Relaxed structures: I4/mcm FeSn2(110) on Pm-3m Fe4N(111)

1 cell of FeSn2(110) on 2 of Fe4N(111), with [001] along [10-1]; the film is strained by +1.2% and +0.1% in the plane and −0.7% along its normal. The learned potential PET-MAD placed the film on the substrate, for up to three pairs of terminations. DFT then relaxed up to 6 Å on each side of the interface, with the rest of the substrate held and the rest of the film rigid, and the same atoms of each slab alone.

The interface (60 Fe, 12 N and 24 Sn atoms), relaxed in r2SCAN+rVV10:
96
Lattice="5.359 0 0 0 9.2821 0 0 0 40.32" pbc="T T F"
N 0 3.094 6.999
N 2.679 7.735 6.999
Fe 0 1.547 8.093
Fe 2.679 1.547 8.093
Fe 1.34 3.868 8.093
Fe 4.019 3.868 8.093
Fe 0 6.188 8.093
Fe 2.679 6.188 8.093
Fe 1.34 8.509 8.093
Fe 4.019 8.509 8.093
N 0 0 9.187
N 2.679 4.641 9.187
Fe 1.34 0.773 10.281
Fe 4.019 0.773 10.281
Fe 0 3.094 10.281
Fe 2.679 3.094 10.281
Fe 1.34 5.415 10.281
Fe 4.019 5.415 10.281
Fe 0 7.735 10.281
Fe 2.679 7.735 10.281
N 2.679 1.547 11.375
N 0 6.188 11.375
Fe 0 0 12.469
Fe 2.679 0 12.469
Fe 1.34 2.321 12.469
Fe 4.019 2.321 12.469
Fe 0 4.641 12.469
Fe 2.679 4.641 12.469
Fe 1.34 6.962 12.469
Fe 4.019 6.962 12.469
N 0 3.094 13.562
N 2.679 7.735 13.562
Fe 2.679 1.534 14.638
Fe 5.357 1.524 14.62
Fe 1.347 3.874 14.638
Fe 4.003 3.872 14.637
Fe 2.683 6.183 14.635
Fe 1.334 8.498 14.646
Fe 4.031 8.485 14.644
Fe 0.002 6.161 14.662
N 5.349 0.011 15.741
N 2.675 4.68 15.749
Fe 2.658 3.095 16.746
Fe 5.313 3.146 16.717
Fe 0.039 7.733 16.791
Fe 2.658 7.76 16.782
Fe 1.344 0.773 16.851
Fe 3.972 0.761 16.858
Fe 1.319 5.412 16.894
Fe 4.038 5.423 16.886
N 2.659 1.624 17.953
N 0.009 6.27 17.978
Fe 1.188 2.652 18.734
Fe 5.303 0.408 18.833
Fe 4.04 2.694 18.841
Fe 3.907 7.291 18.815
Fe 2.668 5.04 18.888
Fe 1.407 7.223 19.05
Fe 2.592 0.183 19.254
Fe 5.323 4.827 19.281
Sn 2.426 3.479 20.89
Sn 5.11 8.241 20.934
Fe 3.776 5.891 21.243
Fe 1.093 5.877 21.334
Fe 1.106 1.239 21.48
Fe 3.794 1.244 21.51
Sn 5.12 3.555 22.128
Sn 2.442 8.179 22.117
Sn 5.128 0.423 23.813
Sn 2.447 2.048 23.825
Sn 2.447 5.056 23.772
Sn 5.126 6.691 23.797
Sn 5.129 3.564 25.206
Sn 2.449 8.183 25.206
Fe 1.109 1.229 26.088
Fe 3.789 1.229 26.088
Fe 1.109 5.87 26.088
Fe 3.789 5.87 26.088
Sn 2.449 3.55 26.906
Sn 5.128 8.191 26.906
Sn 2.449 0.404 28.389
Sn 5.128 2.054 28.389
Sn 5.128 5.045 28.389
Sn 2.449 6.695 28.389
Sn 2.449 3.55 29.872
Sn 5.128 8.191 29.872
Fe 1.109 1.229 30.69
Fe 3.789 1.229 30.69
Fe 1.109 5.87 30.69
Fe 3.789 5.87 30.69
Sn 5.128 3.55 31.508
Sn 2.449 8.191 31.508
Sn 5.128 0.404 32.991
Sn 2.449 2.054 32.991
Sn 2.449 5.045 32.991
Sn 5.128 6.695 32.991

The strained slab of I4/mcm FeSn2(110) alone (12 Fe and 24 Sn atoms), relaxed in r2SCAN+rVV10:
36
Lattice="5.359 0 0 0 9.2821 0 0 0 25.6" pbc="T T F"
Sn 2.673 3.185 6.582
Sn 5.352 7.826 6.582
Fe 1.336 0.864 7.55
Fe 4.01 0.864 7.55
Fe 1.331 5.505 7.55
Fe 4.015 5.505 7.55
Sn 5.352 3.184 7.99
Sn 2.673 7.825 7.99
Sn 5.352 0.016 9.769
Sn 2.673 1.713 9.77
Sn 2.673 4.657 9.769
Sn 5.352 6.354 9.77
Sn 5.352 3.184 11.119
Sn 2.672 7.825 11.119
Fe 1.333 0.864 12.058
Fe 4.012 0.864 12.058
Fe 1.333 5.505 12.058
Fe 4.012 5.505 12.058
Sn 2.672 3.184 12.876
Sn 5.352 7.825 12.876
Sn 2.672 0.039 14.359
Sn 5.352 1.688 14.359
Sn 5.352 4.68 14.359
Sn 2.672 6.329 14.359
Sn 2.672 3.184 15.843
Sn 5.352 7.825 15.843
Fe 1.333 0.864 16.66
Fe 4.012 0.864 16.66
Fe 1.333 5.505 16.66
Fe 4.012 5.505 16.66
Sn 5.352 3.184 17.478
Sn 2.672 7.825 17.478
Sn 5.352 0.039 18.961
Sn 2.672 1.688 18.961
Sn 2.672 4.68 18.961
Sn 5.352 6.329 18.961

The interface (60 Fe, 12 N and 24 Sn atoms), relaxed in r2SCAN+rVV10:
96
Lattice="5.359 0 0 0 9.2821 0 0 0 40.32" pbc="T T F"
N 0 3.094 6.868
N 2.679 7.735 6.868
Fe 0 1.547 7.962
Fe 2.679 1.547 7.962
Fe 1.34 3.868 7.962
Fe 4.019 3.868 7.962
Fe 0 6.188 7.962
Fe 2.679 6.188 7.962
Fe 1.34 8.509 7.962
Fe 4.019 8.509 7.962
N 0 0 9.056
N 2.679 4.641 9.056
Fe 1.34 0.773 10.149
Fe 4.019 0.773 10.149
Fe 0 3.094 10.149
Fe 2.679 3.094 10.149
Fe 1.34 5.415 10.149
Fe 4.019 5.415 10.149
Fe 0 7.735 10.149
Fe 2.679 7.735 10.149
N 2.679 1.547 11.243
N 0 6.188 11.243
Fe 0 0 12.337
Fe 2.679 0 12.337
Fe 1.34 2.321 12.337
Fe 4.019 2.321 12.337
Fe 0 4.641 12.337
Fe 2.679 4.641 12.337
Fe 1.34 6.962 12.337
Fe 4.019 6.962 12.337
N 0 3.094 13.431
N 2.679 7.735 13.431
Fe 0 1.512 14.503
Fe 2.679 1.492 14.515
Fe 1.351 3.841 14.516
Fe 4.008 3.841 14.516
Fe 0 6.136 14.51
Fe 2.68 6.148 14.499
Fe 1.329 8.483 14.515
Fe 4.03 8.483 14.515
N 2.679 4.631 15.628
N 0 9.274 15.629
Fe 2.679 3.018 16.607
Fe 0 3.058 16.597
Fe 2.679 7.691 16.593
Fe 5.358 7.657 16.602
Fe 1.366 0.688 16.79
Fe 3.992 0.689 16.789
Fe 1.312 5.328 16.783
Fe 4.045 5.328 16.785
N 2.679 1.573 17.862
N -0.001 6.217 17.858
Fe 0 0.323 18.744
Fe 1.305 2.725 18.671
Fe 4.052 2.726 18.671
Fe 2.679 4.972 18.748
Fe 1.37 7.356 18.691
Fe 3.987 7.356 18.691
Fe 2.679 0.183 19.283
Fe 5.358 4.853 19.277
Sn 5.358 1.949 20.91
Sn 2.678 3.463 20.939
Sn 2.678 6.57 20.918
Sn 5.358 8.109 20.936
Sn 2.678 0.373 22.212
Sn 5.358 5 22.214
Fe 1.335 2.687 23.211
Fe 4.021 2.687 23.211
Fe 1.334 7.331 23.184
Fe 4.023 7.331 23.184
Sn 5.358 0.358 23.974
Sn 2.678 5.011 23.968
Sn 2.678 1.849 25.461
Sn 5.358 3.529 25.46
Sn 5.358 6.493 25.457
Sn 2.678 8.166 25.455
Sn 5.358 0.366 26.957
Sn 2.678 5.007 26.957
Fe 1.339 2.686 27.775
Fe 4.018 2.686 27.775
Fe 1.339 7.327 27.775
Fe 4.018 7.327 27.775
Sn 2.678 0.366 28.593
Sn 5.358 5.007 28.593
Sn 5.358 1.862 30.076
Sn 2.678 3.511 30.076
Sn 2.678 6.503 30.076
Sn 5.358 8.152 30.076
Sn 2.678 0.366 31.559
Sn 5.358 5.007 31.559
Fe 1.339 2.686 32.377
Fe 4.018 2.686 32.377
Fe 1.339 7.327 32.377
Fe 4.018 7.327 32.377
Sn 5.358 0.366 33.195
Sn 2.678 5.007 33.195

The strained slab of I4/mcm FeSn2(110) alone (12 Fe and 24 Sn atoms), relaxed in r2SCAN+rVV10:
36
Lattice="5.359 0 0 0 9.2821 0 0 0 25.6" pbc="T T F"
Sn 5.358 1.543 6.579
Sn 2.679 3.079 6.579
Sn 2.679 6.184 6.579
Sn -0.001 7.72 6.579
Sn 5.358 4.632 8.072
Sn 2.679 9.273 8.072
Fe 1.339 2.311 8.964
Fe 4.019 2.311 8.964
Fe 1.339 6.952 8.964
Fe 4.019 6.952 8.964
Sn 2.679 4.632 9.702
Sn 5.358 9.273 9.702
Sn 2.678 1.473 11.247
Sn 5.358 3.149 11.247
Sn 5.358 6.114 11.247
Sn 2.678 7.79 11.247
Sn 2.677 4.631 12.724
Sn 5.357 9.272 12.724
Fe 1.338 2.31 13.542
Fe 4.017 2.31 13.542
Fe 1.338 6.952 13.542
Fe 4.017 6.952 13.542
Sn 5.357 4.631 14.359
Sn 2.677 9.272 14.359
Sn 5.357 1.486 15.843
Sn 2.677 3.135 15.843
Sn 2.677 6.127 15.843
Sn 5.357 7.776 15.843
Sn 5.357 4.631 17.326
Sn 2.677 9.272 17.326
Fe 1.338 2.31 18.143
Fe 4.017 2.31 18.143
Fe 1.338 6.952 18.143
Fe 4.017 6.952 18.143
Sn 2.677 4.631 18.961
Sn 5.357 9.272 18.961

The interface (60 Fe, 12 N and 24 Sn atoms), relaxed in r2SCAN+rVV10:
96
Lattice="5.359 0 0 0 9.2821 0 0 0 38.4" pbc="T T F"
Fe 0 0 6.595
Fe 2.679 0 6.595
Fe 1.34 2.321 6.595
Fe 4.019 2.321 6.595
Fe 0 4.641 6.595
Fe 2.679 4.641 6.595
Fe 1.34 6.962 6.595
Fe 4.019 6.962 6.595
N 0 3.094 7.688
N 2.679 7.735 7.688
Fe 0 1.547 8.782
Fe 2.679 1.547 8.782
Fe 1.34 3.868 8.782
Fe 4.019 3.868 8.782
Fe 0 6.188 8.782
Fe 2.679 6.188 8.782
Fe 1.34 8.509 8.782
Fe 4.019 8.509 8.782
N 0 0 9.876
N 2.679 4.641 9.876
Fe 1.34 0.773 10.97
Fe 4.019 0.773 10.97
Fe 0 3.094 10.97
Fe 2.679 3.094 10.97
Fe 1.34 5.415 10.97
Fe 4.019 5.415 10.97
Fe 0 7.735 10.97
Fe 2.679 7.735 10.97
N 2.679 1.547 12.064
N 0 6.188 12.064
Fe 0 0.006 13.139
Fe 1.337 2.332 13.144
Fe 4.022 2.331 13.145
Fe 1.341 6.963 13.13
Fe 4.018 6.963 13.129
Fe 2.679 9.276 13.131
Fe 0 4.65 13.165
Fe 2.68 4.629 13.166
N 0 3.111 14.248
N 2.679 7.731 14.219
Fe 2.68 1.543 15.324
Fe 0.001 1.556 15.304
Fe 2.679 6.164 15.294
Fe 1.326 8.517 15.297
Fe 4.034 8.517 15.297
Fe 1.343 3.853 15.376
Fe 4.017 3.853 15.377
Fe 0 6.197 15.372
N 0 0.03 16.409
N 2.679 4.66 16.465
Fe 2.681 7.768 17.297
Fe 1.377 0.858 17.473
Fe 3.982 0.857 17.472
Fe 5.358 3.097 17.54
Fe 1.301 5.505 17.544
Fe 4.056 5.508 17.543
Fe 0.003 7.741 17.538
Fe 2.679 3.096 17.576
N 2.68 1.523 18.644
N 0 6.254 18.681
Sn 5.358 9.225 19.649
Sn 2.68 4.562 19.688
Fe 1.389 2.186 20.014
Fe 3.97 2.186 20.014
Fe 1.274 6.78 20.092
Fe 4.085 6.779 20.093
Sn 2.679 9.012 21.038
Sn 0 4.361 21.064
Sn 0 1.312 22.53
Sn 2.68 2.908 22.521
Sn 0 7.563 22.523
Sn 2.68 5.946 22.56
Sn 0 4.443 24.024
Sn 2.68 9.086 24.01
Fe 1.34 2.126 24.832
Fe 4.019 2.126 24.832
Fe 1.34 6.767 24.832
Fe 4.019 6.767 24.832
Sn 2.68 4.447 25.65
Sn 0 9.088 25.65
Sn 2.68 1.302 27.133
Sn 0 2.951 27.133
Sn 0 5.943 27.133
Sn 2.68 7.592 27.133
Sn 2.68 4.447 28.617
Sn 0 9.088 28.617
Fe 1.34 2.126 29.434
Fe 4.019 2.126 29.434
Fe 1.34 6.767 29.434
Fe 4.019 6.767 29.434
Sn 0 4.447 30.252
Sn 2.68 9.088 30.252
Sn 0 1.302 31.735
Sn 2.68 2.951 31.735
Sn 2.68 5.943 31.735
Sn 0 7.592 31.735
